Relaxed structures from a DFT study of SiC adsorbed on Al-terminated Al3Ta(110)

They can include metastable forms and reference structures, such as a clean host or a free molecule. Learned potentials proposed many of the starting structures, and made any amorphous part.

A slab (Al66CSiTa18), relaxed in rev-vdW-DF2 with the first 48 atoms held:
86
Lattice="10.8783 0 0 -2.7196 12.8247 0 0 0 22.5" pbc="T T F"
Al 1.36 2.138 6
Al 4.079 2.138 6
Al 6.799 2.138 6
Al 9.518 2.138 6
Al -1.36 6.412 6
Al 1.36 6.412 6
Al 4.079 6.412 6
Al 6.799 6.412 6
Al -1.36 10.687 6
Al 1.36 10.687 6
Al 4.079 10.687 6
Al 6.799 10.687 6
Al 0 0 7.36
Ta 2.72 0 7.36
Al 5.439 0 7.36
Ta 8.159 0 7.36
Ta 0 4.275 7.36
Al 2.72 4.275 7.36
Ta 5.439 4.275 7.36
Al 8.159 4.275 7.36
Al 0 8.55 7.36
Ta 2.72 8.55 7.36
Al 5.439 8.55 7.36
Ta 8.159 8.55 7.36
Al 1.36 2.138 8.72
Al 4.079 2.138 8.72
Al 6.799 2.138 8.72
Al 9.518 2.138 8.72
Al -1.36 6.412 8.72
Al 1.36 6.412 8.72
Al 4.079 6.412 8.72
Al 6.799 6.412 8.72
Al -1.36 10.687 8.72
Al 1.36 10.687 8.72
Al 4.079 10.687 8.72
Al 6.799 10.687 8.72
Ta 0 0 10.079
Al 2.72 0 10.079
Ta 5.439 0 10.079
Al 8.159 0 10.079
Al 0 4.275 10.079
Ta 2.72 4.275 10.079
Al 5.439 4.275 10.079
Ta 8.159 4.275 10.079
Ta 0 8.55 10.079
Al 2.72 8.55 10.079
Ta 5.439 8.55 10.079
Al 8.159 8.55 10.079
Al 1.36 2.13 11.416
Al 4.08 2.137 11.418
Al 6.798 2.143 11.416
Al 9.518 2.136 11.416
Al 1.354 6.409 11.404
Al 4.084 6.41 11.403
Al -1.363 10.675 11.443
Al 1.357 10.69 11.405
Al 4.082 10.69 11.405
Al 6.802 10.675 11.443
Al 6.805 6.425 11.461
Al 9.513 6.425 11.459
Ta 8.15 0.002 12.793
Ta 0.002 4.273 12.8
Ta 5.436 4.285 12.799
Ta 8.158 8.535 12.792
Ta 2.72 8.563 12.765
Ta 0.009 12.816 12.787
Al 0.021 8.534 12.925
Al 5.418 8.538 12.924
Al 5.438 0.016 12.997
Al 2.719 4.267 13.004
Al 8.159 4.293 12.974
Al 8.16 12.766 13.027
Al 1.391 6.422 14.046
Al 4.046 6.423 14.046
Al 1.377 10.692 14.05
Al 1.359 2.132 14.055
Al 4.078 2.138 14.059
Al 6.798 2.135 14.065
Al 9.521 2.129 14.061
Al 4.064 10.694 14.05
Al -1.264 6.394 14.182
Al 6.702 6.396 14.184
Al -1.293 10.669 14.15
Al 6.735 10.669 14.153
C 8.159 7.473 14.884
Si 8.167 9.147 15.615

A slab (Al66CSiTa18), relaxed in rev-vdW-DF2 with the first 48 atoms held:
86
Lattice="10.8783 0 0 -2.7196 12.8247 0 0 0 22.5" pbc="T T F"
Al 1.36 2.138 6
Al 4.079 2.138 6
Al 6.799 2.138 6
Al 9.518 2.138 6
Al -1.36 6.412 6
Al 1.36 6.412 6
Al 4.079 6.412 6
Al 6.799 6.412 6
Al -1.36 10.687 6
Al 1.36 10.687 6
Al 4.079 10.687 6
Al 6.799 10.687 6
Al 0 0 7.36
Ta 2.72 0 7.36
Al 5.439 0 7.36
Ta 8.159 0 7.36
Ta 0 4.275 7.36
Al 2.72 4.275 7.36
Ta 5.439 4.275 7.36
Al 8.159 4.275 7.36
Al 0 8.55 7.36
Ta 2.72 8.55 7.36
Al 5.439 8.55 7.36
Ta 8.159 8.55 7.36
Al 1.36 2.138 8.72
Al 4.079 2.138 8.72
Al 6.799 2.138 8.72
Al 9.518 2.138 8.72
Al -1.36 6.412 8.72
Al 1.36 6.412 8.72
Al 4.079 6.412 8.72
Al 6.799 6.412 8.72
Al -1.36 10.687 8.72
Al 1.36 10.687 8.72
Al 4.079 10.687 8.72
Al 6.799 10.687 8.72
Ta 0 0 10.079
Al 2.72 0 10.079
Ta 5.439 0 10.079
Al 8.159 0 10.079
Al 0 4.275 10.079
Ta 2.72 4.275 10.079
Al 5.439 4.275 10.079
Ta 8.159 4.275 10.079
Ta 0 8.55 10.079
Al 2.72 8.55 10.079
Ta 5.439 8.55 10.079
Al 8.159 8.55 10.079
Al 4.08 2.129 11.396
Al 6.798 2.134 11.405
Al 9.517 2.146 11.41
Al 1.361 2.156 11.442
Al 1.357 6.403 11.449
Al 4.079 6.413 11.414
Al 6.807 6.413 11.41
Al -1.363 10.693 11.411
Al 1.363 10.697 11.411
Al 4.082 10.695 11.408
Al 6.798 10.687 11.41
Al -1.357 6.403 11.473
Ta 2.723 0.012 12.8
Ta 8.159 -0.001 12.779
Ta -0.002 4.311 12.848
Ta 5.437 4.251 12.768
Ta 2.729 8.569 12.766
Ta 8.151 8.554 12.794
Al 2.748 4.308 12.938
Al -0.014 8.606 12.922
Al 5.445 0 12.988
Al 8.142 4.282 12.986
Al 5.437 8.552 13.008
Al 8.15 12.822 13.001
Al 4.094 2.138 14.031
Al 6.81 2.131 14.046
Al 9.501 2.116 14.048
Al 4.074 10.69 14.047
Al 6.798 10.688 14.047
Al 1.34 2.122 14.123
Al 4.086 6.392 14.081
Al 6.747 6.397 14.052
Al -1.366 10.699 14.068
Al 1.365 10.708 14.062
Al 9.397 6.479 14.203
Al 1.465 6.66 14.156
C 0.016 5.509 14.873
Si 1.372 4.436 15.392

A slab (Al66CSiTa18), relaxed in rev-vdW-DF2 with the first 48 atoms held:
86
Lattice="10.8783 0 0 -2.7196 12.8247 0 0 0 22.5" pbc="T T F"
Al 1.36 2.138 6
Al 4.079 2.138 6
Al 6.799 2.138 6
Al 9.518 2.138 6
Al -1.36 6.412 6
Al 1.36 6.412 6
Al 4.079 6.412 6
Al 6.799 6.412 6
Al -1.36 10.687 6
Al 1.36 10.687 6
Al 4.079 10.687 6
Al 6.799 10.687 6
Al 0 0 7.36
Ta 2.72 0 7.36
Al 5.439 0 7.36
Ta 8.159 0 7.36
Ta 0 4.275 7.36
Al 2.72 4.275 7.36
Ta 5.439 4.275 7.36
Al 8.159 4.275 7.36
Al 0 8.55 7.36
Ta 2.72 8.55 7.36
Al 5.439 8.55 7.36
Ta 8.159 8.55 7.36
Al 1.36 2.138 8.72
Al 4.079 2.138 8.72
Al 6.799 2.138 8.72
Al 9.518 2.138 8.72
Al -1.36 6.412 8.72
Al 1.36 6.412 8.72
Al 4.079 6.412 8.72
Al 6.799 6.412 8.72
Al -1.36 10.687 8.72
Al 1.36 10.687 8.72
Al 4.079 10.687 8.72
Al 6.799 10.687 8.72
Ta 0 0 10.079
Al 2.72 0 10.079
Ta 5.439 0 10.079
Al 8.159 0 10.079
Al 0 4.275 10.079
Ta 2.72 4.275 10.079
Al 5.439 4.275 10.079
Ta 8.159 4.275 10.079
Ta 0 8.55 10.079
Al 2.72 8.55 10.079
Ta 5.439 8.55 10.079
Al 8.159 8.55 10.079
Al 1.36 2.141 11.405
Al 4.079 2.146 11.396
Al 6.798 2.119 11.442
Al 9.519 2.128 11.41
Al -1.359 6.412 11.41
Al 1.357 6.405 11.407
Al 4.077 6.403 11.411
Al 6.802 6.407 11.411
Al -1.369 10.687 11.41
Al 1.36 10.687 11.414
Al 4.083 10.696 11.449
Al 6.796 10.696 11.472
Ta 2.722 0.024 12.768
Ta 0 4.276 12.779
Ta 5.435 4.263 12.8
Ta 2.71 8.53 12.766
Ta 8.166 8.546 12.793
Ta 5.44 12.787 12.848
Al 5.454 8.494 12.921
Al 2.692 12.792 12.937
Al 2.714 4.274 12.988
Al 8.168 4.278 13.001
Al 0.002 8.548 13.008
Al -2.703 12.818 12.986
Al 1.349 2.144 14.046
Al 4.066 2.136 14.03
Al 9.536 2.159 14.047
Al -1.36 6.412 14.047
Al 1.365 6.41 14.046
Al 6.819 2.154 14.123
Al 4.074 6.392 14.062
Al 6.806 6.4 14.068
Al -1.308 10.704 14.052
Al 1.354 10.708 14.081
Al 3.976 10.438 14.157
Al 6.92 10.623 14.203
C 5.424 11.592 14.875
Si 4.066 12.664 15.392

A slab (Al66CSiTa18), relaxed in rev-vdW-DF2 with the first 48 atoms held:
86
Lattice="10.8783 0 0 -2.7196 12.8247 0 0 0 22.5" pbc="T T F"
Al 1.36 2.138 6
Al 4.079 2.138 6
Al 6.799 2.138 6
Al 9.518 2.138 6
Al -1.36 6.412 6
Al 1.36 6.412 6
Al 4.079 6.412 6
Al 6.799 6.412 6
Al -1.36 10.687 6
Al 1.36 10.687 6
Al 4.079 10.687 6
Al 6.799 10.687 6
Al 0 0 7.36
Ta 2.72 0 7.36
Al 5.439 0 7.36
Ta 8.159 0 7.36
Ta 0 4.275 7.36
Al 2.72 4.275 7.36
Ta 5.439 4.275 7.36
Al 8.159 4.275 7.36
Al 0 8.55 7.36
Ta 2.72 8.55 7.36
Al 5.439 8.55 7.36
Ta 8.159 8.55 7.36
Al 1.36 2.138 8.72
Al 4.079 2.138 8.72
Al 6.799 2.138 8.72
Al 9.518 2.138 8.72
Al -1.36 6.412 8.72
Al 1.36 6.412 8.72
Al 4.079 6.412 8.72
Al 6.799 6.412 8.72
Al -1.36 10.687 8.72
Al 1.36 10.687 8.72
Al 4.079 10.687 8.72
Al 6.799 10.687 8.72
Ta 0 0 10.079
Al 2.72 0 10.079
Ta 5.439 0 10.079
Al 8.159 0 10.079
Al 0 4.275 10.079
Ta 2.72 4.275 10.079
Al 5.439 4.275 10.079
Ta 8.159 4.275 10.079
Ta 0 8.55 10.079
Al 2.72 8.55 10.079
Ta 5.439 8.55 10.079
Al 8.159 8.55 10.079
Al 1.339 2.124 11.437
Al 4.09 2.112 11.411
Al 6.808 2.136 11.433
Al 9.511 2.136 11.414
Al 1.34 6.43 11.436
Al 4.09 6.44 11.412
Al 6.807 6.41 11.436
Al 9.51 6.414 11.412
Al -1.357 10.695 11.417
Al 1.359 10.685 11.421
Al 4.078 10.679 11.414
Al 6.8 10.689 11.412
Al 2.578 4.279 12.676
Ta 2.728 0.047 12.81
Ta -0.068 4.278 12.766
Ta 2.727 8.509 12.811
Ta 8.163 8.564 12.774
Ta 5.441 12.803 12.775
Ta 5.399 4.272 12.862
Al 8.132 4.274 13.045
Al -0.011 8.574 13.018
Al 5.461 8.566 12.985
Al 2.739 12.795 12.989
Al 8.149 12.813 13.013
Al 6.818 2.076 14.103
Al 9.487 2.125 14.055
Al 9.489 6.425 14.053
Al 6.816 6.468 14.106
Al -1.346 10.705 14.07
Al 1.355 10.699 14.079
Al 4.07 10.663 14.068
Al 6.809 10.682 14.059
Al 1.293 2.102 14.164
Al 4.119 2.111 14.16
C 3.838 4.274 14.223
Al 4.116 6.439 14.171
Al 1.295 6.454 14.161
Si 2.233 4.276 15.254
